Relaxed structures: Fd-3m Si(111) on Pn-3m Cu2O(111)

7 cells of Si(111) on 3 of Cu2O(111), with [2-31] along [1-21]; the film is strained by +2.2% and +2.2% in the plane and −0.9% along its normal. The learned potential PET-MAD placed the film on the substrate, for up to three pairs of terminations. DFT then relaxed up to 6 Å on each side of the interface, with the rest of the substrate held and the rest of the film rigid, and the same atoms of each slab alone.

The interface (Cu108H7O54Si112), relaxed in r2SCAN+rVV10:
281
Lattice="0 10.3853 0 -8.9939 -5.1927 0 0 0 60.48" pbc="T T F"
O -2.997 1.243 7.112
O -5.995 6.436 7.112
O 0.001 6.436 7.112
Cu -6.021 -2.27 7.778
Cu -4.477 0.443 7.766
Cu -7.505 0.474 7.783
Cu -1.509 0.474 7.783
Cu -3.023 2.923 7.778
Cu -7.475 5.636 7.766
Cu -1.479 5.636 7.766
Cu -4.507 5.667 7.783
Cu -0.025 8.116 7.778
Cu -8.928 -2.817 7.995
Cu -5.93 2.376 7.995
Cu -2.932 7.569 7.995
O -5.997 -0.485 8.268
O -2.999 4.707 8.268
O -0.001 9.9 8.268
O -3.014 -1.74 9.558
O -6.012 3.453 9.558
O -0.016 3.453 9.558
Cu -5.992 -0.223 10.107
Cu -3.006 -0.016 10.136
Cu -8.989 4.969 10.107
Cu -2.994 4.97 10.107
Cu -6.004 5.177 10.136
Cu -0.008 5.177 10.136
Cu -7.521 -2.576 10.23
Cu -4.494 -2.589 10.223
Cu -7.492 2.603 10.223
Cu -4.523 2.617 10.23
Cu -1.496 2.603 10.223
Cu -1.525 7.809 10.23
O -3.011 1.713 10.743
O -6.009 6.906 10.743
O -0.013 6.906 10.743
O -5.996 0 11.942
O 0 0 11.942
O -2.998 5.193 11.942
Cu -5.996 -3.462 12.554
Cu -7.495 -0.865 12.554
Cu -4.497 -0.865 12.554
Cu -1.499 -0.865 12.554
Cu -5.996 1.731 12.554
Cu -2.998 1.731 12.554
Cu 0 1.731 12.554
Cu -7.495 4.327 12.554
Cu -4.497 4.327 12.554
Cu -1.499 4.327 12.554
Cu -2.998 6.923 12.554
Cu 0 6.924 12.554
O -2.998 -1.731 13.166
O -5.996 3.462 13.166
O 0 3.462 13.166
O -5.996 -3.462 14.389
O -2.998 1.731 14.389
O 0 6.924 14.389
Cu -7.495 -4.327 15.001
Cu -5.996 -1.731 15.001
Cu -2.998 -1.731 15.001
Cu -7.495 0.865 15.001
Cu -4.497 0.865 15.001
Cu -1.499 0.865 15.001
Cu -5.996 3.462 15.001
Cu -2.998 3.462 15.001
Cu 0 3.462 15.001
Cu -4.497 6.058 15.001
Cu -1.499 6.058 15.001
Cu 0 8.654 15.001
O -5.996 0 15.613
O 0 0 15.613
O -2.998 5.193 15.613
O -2.998 -1.731 16.837
O -5.996 3.462 16.837
O 0 3.462 16.837
Cu -7.495 -2.596 17.449
Cu -4.497 -2.596 17.449
Cu -5.996 0 17.449
Cu -2.998 0 17.449
Cu 0 0 17.449
Cu -7.495 2.596 17.449
Cu -4.497 2.596 17.449
Cu -1.499 2.596 17.449
Cu -5.996 5.193 17.449
Cu -2.998 5.193 17.449
Cu 0 5.193 17.449
Cu -1.499 7.789 17.449
O -5.996 -3.462 18.061
O -2.998 1.731 18.061
O 0 6.924 18.061
O -5.996 0 19.285
O 0 0 19.285
O -2.998 5.193 19.285
Cu -5.996 -3.462 19.897
Cu -7.495 -0.865 19.897
Cu -4.497 -0.865 19.897
Cu -1.499 -0.865 19.897
Cu -5.996 1.731 19.897
Cu -2.998 1.731 19.897
Cu 0 1.731 19.897
Cu -7.495 4.327 19.897
Cu -4.497 4.327 19.897
Cu -1.499 4.327 19.897
Cu -2.998 6.923 19.897
Cu 0 6.924 19.897
O -2.998 -1.731 20.509
O -5.996 3.462 20.509
O 0 3.462 20.509
O -5.996 -3.462 21.733
O -2.998 1.731 21.733
O 0 6.923 21.733
Cu -7.495 -4.327 22.345
Cu -5.996 -1.731 22.345
Cu -2.998 -1.731 22.345
Cu -7.495 0.865 22.345
Cu -4.497 0.865 22.345
Cu -1.499 0.865 22.345
Cu -5.996 3.462 22.345
Cu -2.998 3.462 22.345
Cu 0 3.462 22.345
Cu -4.497 6.058 22.345
Cu -1.499 6.058 22.345
Cu 0 8.654 22.345
O -2.995 5.193 22.902
O 0 10.378 22.864
O -5.996 0.002 22.978
O -2.908 -1.605 24.174
O -6.081 3.408 24.186
O -0.009 3.473 24.181
Cu -7.434 -2.542 24.72
Cu -4.397 -2.53 24.738
Cu -0.027 0.189 24.657
Cu -6.012 5.176 24.715
Cu -3.069 5.163 24.72
Cu -0.054 5.223 24.738
Cu -5.972 -0.03 24.829
Cu -1.562 2.682 24.791
Cu -1.483 7.812 24.833
Cu -2.98 0.122 24.85
Cu -7.555 2.534 24.878
Cu -4.572 2.599 24.861
O -5.908 6.938 25.234
O -3.031 1.846 25.517
O -0.064 6.883 25.537
O -0.048 0.493 26.423
O -3.238 5.198 26.517
O -5.913 -0.102 26.65
Cu -7.616 4.651 26.849
Cu -1.411 -0.605 26.926
Cu -3.092 6.974 26.969
Cu -8.302 -2.99 27.069
Cu -5.848 -3.037 27.099
Cu -4.245 -0.89 27.184
Cu -8.721 0.869 27.212
Cu -6.131 1.732 27.238
Cu -3.629 1.607 27.333
Cu -4.725 4.352 27.347
Cu -2.132 3.964 27.428
Cu -7.224 -1.013 27.845
O -6.458 3.612 27.838
O -2.566 8.588 27.774
O -1.069 2.501 27.914
Si -5.914 -2.63 29.329
Si -8.47 0.393 29.39
Si -4.528 1.122 29.376
Si -7.044 3.954 29.446
Si -0.846 1.99 29.481
Si -3.344 4.697 29.511
Si -2.164 8.515 29.454
Si -0.318 10.012 29.946
Si -1.65 6.265 30.131
Si -8.027 -1.842 30.191
Si -4.257 -1.102 30.224
Si -6.703 1.762 30.237
Si -5.463 5.56 30.196
Si -2.948 2.546 30.4
Si -0.323 10.009 32.413
Si -1.629 6.31 32.516
Si -8.027 -1.846 32.553
Si -4.218 -1.115 32.574
Si -6.747 1.832 32.581
Si -5.478 5.568 32.56
Si -2.907 2.589 32.696
Si -7.631 -4.086 33.285
Si -6.334 -0.377 33.338
Si -2.456 0.337 33.298
Si -8.902 2.604 33.274
Si -5.058 3.341 33.33
Si -1.175 4.095 33.313
Si -3.761 7.045 33.305
Si -7.617 -4.084 35.665
Si -6.332 -0.375 35.665
Si -2.477 0.367 35.665
Si -8.902 2.592 35.665
Si -5.047 3.334 35.665
Si -1.192 4.076 35.665
Si -3.762 7.043 35.665
Si -5.904 -2.601 36.418
Si -8.474 0.366 36.418
Si -4.619 1.108 36.418
Si -0.764 1.85 36.418
Si -7.189 4.075 36.418
Si -3.334 4.817 36.418
Si -2.049 8.526 36.418
Si -5.904 -2.6 38.772
Si -8.473 0.367 38.772
Si -4.619 1.109 38.772
Si -0.764 1.851 38.772
Si -7.188 4.076 38.772
Si -3.334 4.818 38.772
Si -2.049 8.527 38.772
Si -8.045 -1.859 39.525
Si -4.191 -1.117 39.525
Si -6.761 1.85 39.525
Si -2.906 2.592 39.525
Si -5.476 5.559 39.525
Si -1.621 6.301 39.525
Si -0.336 10.01 39.525
Si -8.045 -1.859 41.879
Si -4.191 -1.117 41.879
Si -6.76 1.851 41.879
Si -2.906 2.592 41.879
Si -5.475 5.559 41.879
Si -1.621 6.301 41.879
Si -0.336 10.01 41.879
Si -7.617 -4.085 42.632
Si -6.332 -0.375 42.632
Si -2.478 0.366 42.632
Si -8.902 2.592 42.632
Si -5.047 3.334 42.632
Si -1.193 4.075 42.632
Si -3.763 7.043 42.632
Si -7.617 -4.084 44.986
Si -6.332 -0.375 44.986
Si -2.477 0.367 44.986
Si -8.902 2.592 44.986
Si -5.047 3.334 44.986
Si -1.192 4.076 44.986
Si -3.762 7.043 44.986
Si -5.904 -2.601 45.738
Si -8.474 0.366 45.738
Si -4.619 1.108 45.738
Si -0.764 1.85 45.738
Si -7.189 4.075 45.738
Si -3.334 4.817 45.738
Si -2.049 8.526 45.738
Si -5.904 -2.603 48.089
Si -8.474 0.364 48.089
Si -4.619 1.106 48.089
Si -0.765 1.848 48.089
Si -7.189 4.073 48.089
Si -3.334 4.815 48.089
Si -2.05 8.524 48.089
Si -8.046 -1.861 48.84
Si -4.192 -1.12 48.84
Si -6.761 1.848 48.84
Si -2.907 2.589 48.84
Si -5.476 5.557 48.84
Si -1.622 6.298 48.84
Si -0.337 10.007 48.84
Si -8.047 -1.862 51.192
Si -4.192 -1.12 51.192
Si -6.762 1.847 51.192
Si -2.908 2.589 51.192
Si -5.477 5.556 51.192
Si -1.623 6.298 51.192
Si -0.338 10.007 51.192
Si -7.62 -4.087 51.914
Si -6.335 -0.378 51.914
Si -2.48 0.364 51.914
Si -8.904 2.589 51.914
Si -5.05 3.331 51.914
Si -1.195 4.073 51.914
Si -3.765 7.04 51.914
H -7.621 -4.088 53.41
H -6.337 -0.379 53.41
H -2.482 0.363 53.41
H -8.906 2.588 53.41
H -5.052 3.33 53.41
H -1.197 4.072 53.41
H -3.767 7.039 53.41

The strained slab of Fd-3m Si(111) alone (H7Si112), relaxed in r2SCAN+rVV10:
119
Lattice="0 10.3853 0 -8.9939 -5.1927 0 0 0 38.4" pbc="T T F"
Si -5.901 -2.598 7.314
Si -8.47 0.37 7.312
Si -4.616 1.112 7.316
Si -0.761 1.853 7.314
Si -7.185 4.079 7.315
Si -3.33 4.821 7.315
Si -2.046 8.53 7.317
Si -8.041 -1.856 7.873
Si -4.187 -1.115 7.874
Si -6.757 1.852 7.874
Si -2.901 2.594 7.874
Si -5.471 5.561 7.874
Si -1.617 6.303 7.874
Si -0.332 10.012 7.875
Si -8.047 -1.878 10.257
Si -4.192 -1.136 10.258
Si -6.761 1.831 10.257
Si -2.907 2.572 10.257
Si -5.477 5.54 10.258
Si -1.623 6.282 10.258
Si -0.337 9.991 10.258
Si -7.616 -4.102 11
Si -6.332 -0.393 11
Si -2.477 0.348 11
Si -8.902 2.574 11
Si -5.046 3.316 11
Si -1.192 4.057 11
Si -3.762 7.025 11
Si -7.619 -4.101 13.366
Si -6.335 -0.392 13.366
Si -2.48 0.35 13.366
Si -8.904 2.575 13.366
Si -5.05 3.317 13.366
Si -1.195 4.059 13.366
Si -3.765 7.026 13.366
Si -5.907 -2.618 14.119
Si -8.476 0.349 14.119
Si -4.622 1.091 14.119
Si -0.767 1.833 14.119
Si -7.191 4.059 14.119
Si -3.337 4.8 14.119
Si -2.052 8.509 14.119
Si -5.906 -2.617 16.473
Si -8.476 0.35 16.473
Si -4.621 1.092 16.473
Si -0.767 1.834 16.473
Si -7.191 4.059 16.473
Si -3.337 4.801 16.473
Si -2.052 8.51 16.473
Si -8.048 -1.876 17.226
Si -4.193 -1.134 17.226
Si -6.763 1.833 17.226
Si -2.909 2.575 17.226
Si -5.478 5.542 17.226
Si -1.624 6.284 17.226
Si -0.339 9.993 17.226
Si -8.048 -1.875 19.58
Si -4.193 -1.134 19.58
Si -6.763 1.834 19.58
Si -2.908 2.575 19.58
Si -5.478 5.543 19.58
Si -1.623 6.284 19.58
Si -0.339 9.993 19.58
Si -7.62 -4.101 20.333
Si -6.335 -0.392 20.333
Si -2.48 0.349 20.333
Si -8.905 2.575 20.333
Si -5.05 3.317 20.333
Si -1.195 4.059 20.333
Si -3.765 7.026 20.333
Si -7.619 -4.101 22.687
Si -6.335 -0.392 22.687
Si -2.48 0.35 22.687
Si -8.904 2.575 22.687
Si -5.05 3.317 22.687
Si -1.195 4.059 22.687
Si -3.765 7.026 22.687
Si -5.907 -2.618 23.44
Si -8.476 0.349 23.44
Si -4.622 1.091 23.44
Si -0.767 1.833 23.44
Si -7.191 4.059 23.44
Si -3.337 4.8 23.44
Si -2.052 8.509 23.44
Si -5.907 -2.62 25.791
Si -8.476 0.347 25.791
Si -4.622 1.089 25.791
Si -0.767 1.831 25.791
Si -7.192 4.056 25.791
Si -3.337 4.798 25.791
Si -2.052 8.507 25.791
Si -8.049 -1.878 26.541
Si -4.194 -1.137 26.541
Si -6.764 1.831 26.541
Si -2.909 2.572 26.541
Si -5.479 5.54 26.541
Si -1.625 6.282 26.541
Si -0.34 9.991 26.541
Si -8.05 -1.879 28.893
Si -4.195 -1.137 28.893
Si -6.765 1.83 28.893
Si -2.91 2.572 28.893
Si -5.48 5.539 28.893
Si -1.625 6.281 28.893
Si -0.34 9.99 28.893
Si -7.622 -4.104 29.616
Si -6.337 -0.395 29.616
Si -2.483 0.347 29.616
Si -8.907 2.572 29.616
Si -5.052 3.314 29.616
Si -1.198 4.056 29.616
Si -3.768 7.023 29.616
H -7.624 -4.105 31.111
H -6.339 -0.396 31.111
H -2.485 0.346 31.111
H -8.909 2.571 31.111
H -5.054 3.313 31.111
H -1.2 4.055 31.111
H -3.769 7.022 31.111
